Relaxed surfaces of Cu3Sn (Cmcm)

Miller indices refer to the conventional cell with roughly a = 5.5 Å, b = 47.8 Å, c = 4.3 Å. A slab's termination, or an adsorbate's site, needn't be the most stable one. Unless it was free, the lattice is the bulk crystal's, which may come from another functional.

A (010) slab (30 Cu and 10 Sn atoms), relaxed in RPBE:
40
Lattice="4.3808 0 0 0 5.6018 0 0 0 37.3917" pbc="T T F"
Sn 3.286 0 7.037
Cu 3.286 2.801 7.507
Cu 1.095 1.417 8.044
Cu 1.095 4.185 8.044
Cu 3.286 1.336 9.593
Cu 3.286 4.266 9.593
Cu 1.095 0 10.258
Sn 1.095 2.801 10.513
Sn 3.286 0 12.079
Cu 3.286 2.801 12.283
Cu 1.095 1.427 12.987
Cu 1.095 4.174 12.987
Cu 3.286 1.38 14.524
Cu 3.286 4.221 14.524
Cu 1.095 0 15.21
Sn 1.095 2.801 15.442
Sn 3.286 0 17.002
Cu 3.286 2.801 17.197
Cu 1.095 1.473 17.941
Cu 1.095 4.129 17.941
Cu 3.286 1.473 19.451
Cu 3.286 4.129 19.451
Cu 1.095 2.801 20.194
Sn 1.095 0 20.39
Sn 3.286 2.801 21.949
Cu 3.286 0 22.182
Cu 1.095 1.38 22.868
Cu 1.095 4.221 22.868
Cu 3.286 1.427 24.404
Cu 3.286 4.174 24.404
Cu 1.095 2.801 25.109
Sn 1.095 0 25.313
Sn 3.286 2.801 26.879
Cu 3.286 0 27.134
Cu 1.095 1.336 27.799
Cu 1.095 4.266 27.799
Cu 3.286 1.417 29.348
Cu 3.286 4.185 29.348
Cu 1.095 2.801 29.885
Sn 1.095 0 30.354

A (010) slab with O added as an adsorbate (60 Cu, 1 O and 20 Sn atoms), relaxed in RPBE with the first 66 atoms held:
81
Lattice="4.3808 5.6018 0 -4.3808 5.6018 0 0 0 37.3917" pbc="T T F"
Sn -1.095 5.602 5.787
Sn 3.286 5.602 5.787
Cu -1.095 2.801 6.257
Cu -1.095 8.403 6.257
Cu 1.095 1.417 6.794
Cu 1.095 4.185 6.794
Cu 1.095 7.019 6.794
Cu 1.095 9.787 6.794
Cu -1.095 4.266 8.343
Cu 3.286 4.266 8.343
Cu -1.095 6.938 8.343
Cu 3.286 6.938 8.343
Cu -3.286 5.602 9.008
Cu 1.095 5.602 9.008
Sn 1.095 2.801 9.263
Sn 1.095 8.403 9.263
Sn -1.095 5.602 10.829
Sn 3.286 5.602 10.829
Cu -1.095 2.801 11.033
Cu -1.095 8.403 11.033
Cu 1.095 1.427 11.737
Cu 1.095 4.174 11.737
Cu 1.095 7.029 11.737
Cu 1.095 9.776 11.737
Cu -1.095 4.221 13.274
Cu 3.286 4.221 13.274
Cu -1.095 6.982 13.274
Cu 3.286 6.982 13.274
Cu -3.286 5.602 13.96
Cu 1.095 5.602 13.96
Sn 1.095 2.801 14.192
Sn 1.095 8.403 14.192
Sn -1.095 5.602 15.752
Sn 3.286 5.602 15.752
Cu -1.095 2.801 15.947
Cu -1.095 8.403 15.947
Cu 1.095 1.473 16.691
Cu 1.095 4.129 16.691
Cu 1.095 7.075 16.691
Cu 1.095 9.73 16.691
Cu -1.095 1.473 18.201
Cu -1.095 4.129 18.201
Cu -1.095 7.075 18.201
Cu -1.095 9.73 18.201
Cu 1.095 2.801 18.944
Cu 1.095 8.403 18.944
Sn -3.286 5.602 19.14
Sn 1.095 5.602 19.14
Sn -1.095 2.801 20.699
Sn -1.095 8.403 20.699
Cu -1.095 5.602 20.932
Cu 3.286 5.602 20.932
Cu -3.286 4.221 21.618
Cu 1.095 4.221 21.618
Cu -3.286 6.982 21.618
Cu 1.095 6.982 21.618
Cu -1.095 1.427 23.154
Cu -1.095 4.174 23.154
Cu -1.095 7.029 23.154
Cu -1.095 9.776 23.154
Cu 1.095 2.801 23.859
Cu 1.095 8.403 23.859
Sn -3.286 5.602 24.063
Sn 1.095 5.602 24.063
Sn -1.095 2.801 25.629
Sn -1.095 8.403 25.629
Cu -1.095 5.608 25.872
Cu 3.286 5.595 25.872
Cu -3.306 4.255 26.568
Cu 1.115 4.255 26.568
Cu -3.266 6.949 26.568
Cu 1.075 6.949 26.568
Cu -1.095 4.398 28.054
Cu 3.286 6.806 28.054
Cu -1.095 7.095 28.167
Cu -1.095 9.71 28.167
Cu 0.948 2.801 28.737
Cu 1.243 8.403 28.737
O -1.095 2.801 29.227
Sn -3.286 5.602 29.16
Sn 1.095 5.602 29.16

A (010) slab with O added as an adsorbate (60 Cu, 1 O and 20 Sn atoms), relaxed in RPBE with the first 66 atoms held:
81
Lattice="4.3808 5.6018 0 -4.3808 5.6018 0 0 0 37.3917" pbc="T T F"
Sn -1.095 5.602 5.787
Sn 3.286 5.602 5.787
Cu -1.095 2.801 6.257
Cu -1.095 8.403 6.257
Cu 1.095 1.417 6.794
Cu 1.095 4.185 6.794
Cu 1.095 7.019 6.794
Cu 1.095 9.787 6.794
Cu -1.095 4.266 8.343
Cu 3.286 4.266 8.343
Cu -1.095 6.938 8.343
Cu 3.286 6.938 8.343
Cu -3.286 5.602 9.008
Cu 1.095 5.602 9.008
Sn 1.095 2.801 9.263
Sn 1.095 8.403 9.263
Sn -1.095 5.602 10.829
Sn 3.286 5.602 10.829
Cu -1.095 2.801 11.033
Cu -1.095 8.403 11.033
Cu 1.095 1.427 11.737
Cu 1.095 4.174 11.737
Cu 1.095 7.029 11.737
Cu 1.095 9.776 11.737
Cu -1.095 4.221 13.274
Cu 3.286 4.221 13.274
Cu -1.095 6.982 13.274
Cu 3.286 6.982 13.274
Cu -3.286 5.602 13.96
Cu 1.095 5.602 13.96
Sn 1.095 2.801 14.192
Sn 1.095 8.403 14.192
Sn -1.095 5.602 15.752
Sn 3.286 5.602 15.752
Cu -1.095 2.801 15.947
Cu -1.095 8.403 15.947
Cu 1.095 1.473 16.691
Cu 1.095 4.129 16.691
Cu 1.095 7.075 16.691
Cu 1.095 9.73 16.691
Cu -1.095 1.473 18.201
Cu -1.095 4.129 18.201
Cu -1.095 7.075 18.201
Cu -1.095 9.73 18.201
Cu 1.095 2.801 18.944
Cu 1.095 8.403 18.944
Sn -3.286 5.602 19.14
Sn 1.095 5.602 19.14
Sn -1.095 2.801 20.699
Sn -1.095 8.403 20.699
Cu -1.095 5.602 20.932
Cu 3.286 5.602 20.932
Cu -3.286 4.221 21.618
Cu 1.095 4.221 21.618
Cu -3.286 6.982 21.618
Cu 1.095 6.982 21.618
Cu -1.095 1.427 23.154
Cu -1.095 4.174 23.154
Cu -1.095 7.029 23.154
Cu -1.095 9.776 23.154
Cu 1.095 2.801 23.859
Cu 1.095 8.403 23.859
Sn -3.286 5.602 24.063
Sn 1.095 5.602 24.063
Sn -1.095 2.801 25.629
Sn -1.095 8.403 25.629
Cu 3.278 5.584 25.797
Cu -1.095 5.579 25.894
Cu -3.263 6.933 26.517
Cu -3.279 4.261 26.57
Cu 1.084 4.276 26.573
Cu 1.085 6.947 26.554
Cu 3.277 6.925 27.987
Cu -0.993 4.127 28.13
Cu -1.046 7.044 28.072
Cu -1.02 9.848 28.074
Cu 1.257 2.843 28.627
Cu 1.107 8.294 28.724
Sn 1.151 5.586 29.159
Sn -3.331 5.794 29.183
O -2.267 4.071 29.667

A (010) slab with CO added as an adsorbate (1 C, 60 Cu, 1 O and 20 Sn atoms), relaxed in RPBE with the first 66 atoms held:
82
Lattice="4.3808 5.6018 0 -4.3808 5.6018 0 0 0 37.3917" pbc="T T F"
Sn -1.095 5.602 5.787
Sn 3.286 5.602 5.787
Cu -1.095 2.801 6.257
Cu -1.095 8.403 6.257
Cu 1.095 1.417 6.794
Cu 1.095 4.185 6.794
Cu 1.095 7.019 6.794
Cu 1.095 9.787 6.794
Cu -1.095 4.266 8.343
Cu 3.286 4.266 8.343
Cu -1.095 6.938 8.343
Cu 3.286 6.938 8.343
Cu -3.286 5.602 9.008
Cu 1.095 5.602 9.008
Sn 1.095 2.801 9.263
Sn 1.095 8.403 9.263
Sn -1.095 5.602 10.829
Sn 3.286 5.602 10.829
Cu -1.095 2.801 11.033
Cu -1.095 8.403 11.033
Cu 1.095 1.427 11.737
Cu 1.095 4.174 11.737
Cu 1.095 7.029 11.737
Cu 1.095 9.776 11.737
Cu -1.095 4.221 13.274
Cu 3.286 4.221 13.274
Cu -1.095 6.982 13.274
Cu 3.286 6.982 13.274
Cu -3.286 5.602 13.96
Cu 1.095 5.602 13.96
Sn 1.095 2.801 14.192
Sn 1.095 8.403 14.192
Sn -1.095 5.602 15.752
Sn 3.286 5.602 15.752
Cu -1.095 2.801 15.947
Cu -1.095 8.403 15.947
Cu 1.095 1.473 16.691
Cu 1.095 4.129 16.691
Cu 1.095 7.075 16.691
Cu 1.095 9.73 16.691
Cu -1.095 1.473 18.201
Cu -1.095 4.129 18.201
Cu -1.095 7.075 18.201
Cu -1.095 9.73 18.201
Cu 1.095 2.801 18.944
Cu 1.095 8.403 18.944
Sn -3.286 5.602 19.14
Sn 1.095 5.602 19.14
Sn -1.095 2.801 20.699
Sn -1.095 8.403 20.699
Cu -1.095 5.602 20.932
Cu 3.286 5.602 20.932
Cu -3.286 4.221 21.618
Cu 1.095 4.221 21.618
Cu -3.286 6.982 21.618
Cu 1.095 6.982 21.618
Cu -1.095 1.427 23.154
Cu -1.095 4.174 23.154
Cu -1.095 7.029 23.154
Cu -1.095 9.776 23.154
Cu 1.095 2.801 23.859
Cu 1.095 8.403 23.859
Sn -3.286 5.602 24.063
Sn 1.095 5.602 24.063
Sn -1.095 2.801 25.629
Sn -1.095 8.403 25.629
Cu -1.096 5.601 25.871
Cu 3.285 5.602 25.871
Cu 1.095 4.288 26.499
Cu -3.286 6.915 26.499
Cu 1.095 7.016 26.656
Cu 1.095 9.789 26.656
Cu -1.101 1.425 28.082
Cu -1.101 4.177 28.082
Cu -1.091 7.026 28.081
Cu -1.091 9.779 28.081
Cu 1.095 2.801 28.575
Cu 1.094 8.403 28.925
Sn 1.095 5.521 29.065
Sn -3.286 5.682 29.065
C 1.08 8.403 30.816
O 1.063 8.403 31.967

A (010) slab with CO added as an adsorbate (1 C, 60 Cu, 1 O and 20 Sn atoms), relaxed in RPBE with the first 66 atoms held:
82
Lattice="4.3808 5.6018 0 -4.3808 5.6018 0 0 0 37.3917" pbc="T T F"
Sn -1.095 5.602 5.787
Sn 3.286 5.602 5.787
Cu -1.095 2.801 6.257
Cu -1.095 8.403 6.257
Cu 1.095 1.417 6.794
Cu 1.095 4.185 6.794
Cu 1.095 7.019 6.794
Cu 1.095 9.787 6.794
Cu -1.095 4.266 8.343
Cu 3.286 4.266 8.343
Cu -1.095 6.938 8.343
Cu 3.286 6.938 8.343
Cu -3.286 5.602 9.008
Cu 1.095 5.602 9.008
Sn 1.095 2.801 9.263
Sn 1.095 8.403 9.263
Sn -1.095 5.602 10.829
Sn 3.286 5.602 10.829
Cu -1.095 2.801 11.033
Cu -1.095 8.403 11.033
Cu 1.095 1.427 11.737
Cu 1.095 4.174 11.737
Cu 1.095 7.029 11.737
Cu 1.095 9.776 11.737
Cu -1.095 4.221 13.274
Cu 3.286 4.221 13.274
Cu -1.095 6.982 13.274
Cu 3.286 6.982 13.274
Cu -3.286 5.602 13.96
Cu 1.095 5.602 13.96
Sn 1.095 2.801 14.192
Sn 1.095 8.403 14.192
Sn -1.095 5.602 15.752
Sn 3.286 5.602 15.752
Cu -1.095 2.801 15.947
Cu -1.095 8.403 15.947
Cu 1.095 1.473 16.691
Cu 1.095 4.129 16.691
Cu 1.095 7.075 16.691
Cu 1.095 9.73 16.691
Cu -1.095 1.473 18.201
Cu -1.095 4.129 18.201
Cu -1.095 7.075 18.201
Cu -1.095 9.73 18.201
Cu 1.095 2.801 18.944
Cu 1.095 8.403 18.944
Sn -3.286 5.602 19.14
Sn 1.095 5.602 19.14
Sn -1.095 2.801 20.699
Sn -1.095 8.403 20.699
Cu -1.095 5.602 20.932
Cu 3.286 5.602 20.932
Cu -3.286 4.221 21.618
Cu 1.095 4.221 21.618
Cu -3.286 6.982 21.618
Cu 1.095 6.982 21.618
Cu -1.095 1.427 23.154
Cu -1.095 4.174 23.154
Cu -1.095 7.029 23.154
Cu -1.095 9.776 23.154
Cu 1.095 2.801 23.859
Cu 1.095 8.403 23.859
Sn -3.286 5.602 24.063
Sn 1.095 5.602 24.063
Sn -1.095 2.801 25.629
Sn -1.095 8.403 25.629
Cu -1.095 5.595 25.906
Cu 3.286 5.608 25.906
Cu -3.28 4.263 26.526
Cu 1.092 4.267 26.524
Cu -3.289 6.937 26.524
Cu 1.101 6.941 26.526
Cu -1.09 4.22 28.125
Cu -1.08 7.021 28.108
Cu 3.29 6.983 28.126
Cu -1.08 9.784 28.107
Cu 1.132 2.801 28.598
Cu 1.099 8.403 28.619
Sn -3.281 5.615 29.109
Sn 1.1 5.589 29.109
C -1.178 2.801 29.584
O -1.151 2.801 30.771

A (010) slab (30 Cu and 10 Sn atoms), relaxed in r2SCAN:
40
Lattice="4.2739 0 0 0 5.4817 0 0 0 36.7389" pbc="T T F"
Sn 3.205 0 7.078
Cu 3.205 2.741 7.523
Cu 1.068 1.376 8.046
Cu 1.068 4.105 8.046
Cu 3.205 1.305 9.549
Cu 3.205 4.176 9.549
Cu 1.068 0 10.217
Sn 1.068 2.741 10.404
Sn 3.205 0 11.971
Cu 3.205 2.741 12.127
Cu 1.068 1.399 12.813
Cu 1.068 4.083 12.813
Cu 3.205 1.356 14.326
Cu 3.205 4.126 14.326
Cu 1.068 0 14.985
Sn 1.068 2.741 15.197
Sn 3.205 0 16.731
Cu 3.205 2.741 16.893
Cu 1.068 1.451 17.64
Cu 1.068 4.031 17.64
Cu 3.205 1.451 19.099
Cu 3.205 4.031 19.099
Cu 1.068 2.741 19.846
Sn 1.068 0 20.008
Sn 3.205 2.741 21.542
Cu 3.205 0 21.753
Cu 1.068 1.356 22.413
Cu 1.068 4.126 22.413
Cu 3.205 1.399 23.926
Cu 3.205 4.083 23.926
Cu 1.068 2.741 24.612
Sn 1.068 0 24.768
Sn 3.205 2.741 26.335
Cu 3.205 0 26.522
Cu 1.068 1.305 27.19
Cu 1.068 4.176 27.19
Cu 3.205 1.376 28.693
Cu 3.205 4.105 28.693
Cu 1.068 2.741 29.216
Sn 1.068 0 29.661

A (130) slab (60 Cu and 20 Sn atoms), relaxed in r2SCAN:
80
Lattice="4.2739 0 0 0 25.3239 0 0 0 24.6181" pbc="T T F"
Sn 1.068 12.908 7.136
Cu 1.068 0.493 7.466
Sn 1.068 3.141 7.542
Cu 3.205 24.567 7.746
Cu 3.205 11.52 7.862
Cu 1.068 15.506 7.97
Cu 3.205 1.636 8.221
Cu 3.205 14.178 8.247
Sn 3.205 16.909 8.393
Cu 1.068 18.381 8.413
Cu 1.068 5.664 8.493
Sn 1.068 8.354 8.553
Cu 3.205 4.306 8.756
Sn 1.068 23.563 8.814
Cu 1.068 20.897 8.964
Cu 3.205 6.802 9.227
Cu 1.068 11.014 9.173
Cu 3.205 19.558 9.232
Cu 3.205 9.629 9.658
Cu 3.205 22.12 9.653
Cu 1.068 1.214 9.812
Cu 1.068 13.846 9.779
Cu 3.205 25.042 10.163
Cu 1.068 3.96 10.25
Sn 3.205 12.34 10.315
Cu 1.068 16.443 10.347
Cu 3.205 15.071 10.669
Sn 3.205 2.414 10.772
Cu 1.068 6.519 10.821
Sn 1.068 19.143 10.914
Cu 1.068 9.41 11.149
Cu 3.205 5.136 11.156
Cu 3.205 17.486 11.241
Cu 1.068 21.942 11.296
Cu 1.068 24.7 11.482
Sn 3.205 7.842 11.727
Cu 3.205 20.57 11.715
Cu 1.068 11.932 11.945
Cu 3.205 10.53 12.232
Sn 3.205 23.19 12.245
Cu 1.068 1.929 12.386
Sn 1.068 14.593 12.373
Cu 3.205 0.527 12.673
Sn 1.068 4.617 12.891
Cu 1.068 17.213 12.903
Cu 3.205 13.083 13.136
Cu 3.205 15.841 13.322
Cu 1.068 20.296 13.377
Cu 3.205 3.049 13.47
Cu 1.068 7.323 13.462
Sn 3.205 18.64 13.704
Cu 3.205 5.94 13.797
Sn 1.068 10.045 13.846
Cu 1.068 22.712 13.949
Sn 1.068 0.119 14.303
Cu 3.205 21.339 14.271
Cu 3.205 8.499 14.368
Cu 1.068 12.741 14.456
Cu 3.205 11.245 14.806
Cu 3.205 23.936 14.839
Cu 1.068 2.83 14.96
Cu 1.068 15.663 14.965
Cu 3.205 1.445 15.445
Cu 1.068 5.657 15.391
Cu 1.068 18.225 15.386
Cu 3.205 16.886 15.654
Sn 3.205 14.22 15.804
Cu 1.068 8.153 15.862
Sn 3.205 4.105 16.065
Cu 3.205 6.795 16.126
Cu 3.205 19.402 16.206
Sn 1.068 20.874 16.225
Cu 1.068 10.823 16.397
Cu 1.068 23.605 16.371
Cu 3.205 22.277 16.648
Cu 1.068 0.939 16.756
Cu 1.068 13.216 16.872
Sn 3.205 9.318 17.076
Cu 3.205 11.966 17.152
Sn 3.205 24.875 17.482
